Relaxed structures: SnSb2Te4 on GeS

In the stack, the two sheets are strained by up to about 3% to share a cell.

The stack (Ge20S20Sb20Sn10Te40), relaxed in r2SCAN+rVV10:
110
Lattice="11.5168 0 0 4.9305 14.0773 0 0 0 30.9704" pbc="T T F"
Ge 5.276 2.603 6.995
Ge 11.036 2.614 6.992
Ge 7.418 5.414 6.972
Ge 13.172 5.417 7.006
Ge 3.796 8.23 6.999
Ge 9.556 8.226 6.991
Ge 5.94 11.049 6.999
Ge 11.684 11.048 7.009
Ge 8.073 13.867 7.015
Ge 13.82 13.875 6.994
S 11.246 0.219 7.211
S 5.488 0.218 7.312
S 1.866 3.032 7.297
S 7.624 3.031 7.275
S 3.999 5.848 7.324
S 9.762 5.846 7.296
S 6.141 8.664 7.303
S 11.899 8.665 7.321
S 8.285 11.482 7.309
S 14.036 11.484 7.257
S 2.613 0.209 9.338
S 8.386 0.218 9.328
S 4.754 3.028 9.318
S 10.519 3.021 9.323
S 6.895 5.838 9.276
S 12.647 5.842 9.334
S 3.279 8.66 9.315
S 9.025 8.652 9.304
S 5.427 11.467 9.309
S 11.166 11.48 9.34
Ge 5.175 13.866 9.539
Ge 2.394 2.602 9.625
Ge 8.166 2.619 9.601
Ge 4.55 5.414 9.635
Ge 10.293 5.417 9.63
Ge 6.678 8.217 9.614
Ge 12.443 8.231 9.639
Ge 8.81 11.04 9.63
Ge 14.586 11.054 9.561
Ge 10.963 13.876 9.633
Te 0.344 0.183 12.926
Te 7.717 1.567 12.91
Te 3.623 2.998 12.908
Te 11.022 4.401 12.904
Te 6.901 5.813 12.901
Te 2.777 7.219 12.885
Te 10.198 8.63 12.89
Te 6.073 10.039 12.889
Te 13.459 11.446 12.906
Te 9.369 12.844 12.896
Sb 2.786 0.637 14.58
Sb 10.183 2.049 14.584
Sb 6.072 3.456 14.568
Sb 1.963 4.872 14.557
Sb 9.368 6.277 14.561
Sb 5.256 7.683 14.553
Sb 12.647 9.08 14.557
Sb 8.543 10.496 14.553
Sb 4.427 11.887 14.572
Sb 11.822 13.302 14.572
Te 1.132 2.514 16.541
Te 8.542 3.925 16.543
Te 4.425 5.331 16.541
Te 11.827 6.736 16.542
Te 7.708 8.144 16.539
Te 3.6 9.557 16.546
Te 6.886 12.371 16.542
Te 14.289 13.781 16.548
Te 5.246 1.114 16.56
Te 10.995 10.96 16.552
Sn 0.309 0.168 18.442
Sn 7.711 1.573 18.44
Sn 3.602 2.981 18.442
Sn 11.002 4.391 18.443
Sn 6.888 5.8 18.442
Sn 2.774 7.204 18.444
Sn 10.178 8.617 18.441
Sn 6.062 10.019 18.443
Sn 13.467 11.429 18.441
Sn 9.356 12.837 18.441
Te 2.777 0.642 20.339
Te 10.182 2.049 20.339
Te 6.067 3.458 20.339
Te 1.953 4.866 20.338
Te 9.357 6.271 20.336
Te 5.244 7.679 20.335
Te 12.647 9.087 20.334
Te 8.534 10.493 20.337
Te 4.42 11.902 20.337
Te 11.823 13.311 20.338
Sb 5.241 1.106 22.316
Sb 1.127 2.512 22.314
Sb 8.532 3.921 22.315
Sb 4.418 5.326 22.316
Sb 11.821 6.734 22.316
Sb 7.708 8.144 22.316
Sb 3.593 9.552 22.318
Sb 10.994 10.96 22.316
Sb 6.882 12.368 22.315
Sb 14.285 13.776 22.315
Te 0.3 0.163 23.971
Te 7.703 1.57 23.971
Te 3.589 2.978 23.971
Te 10.992 4.387 23.972
Te 6.878 5.794 23.971
Te 2.764 7.203 23.97
Te 10.168 8.609 23.971
Te 6.055 10.016 23.97
Te 13.458 11.424 23.97
Te 9.345 12.832 23.971
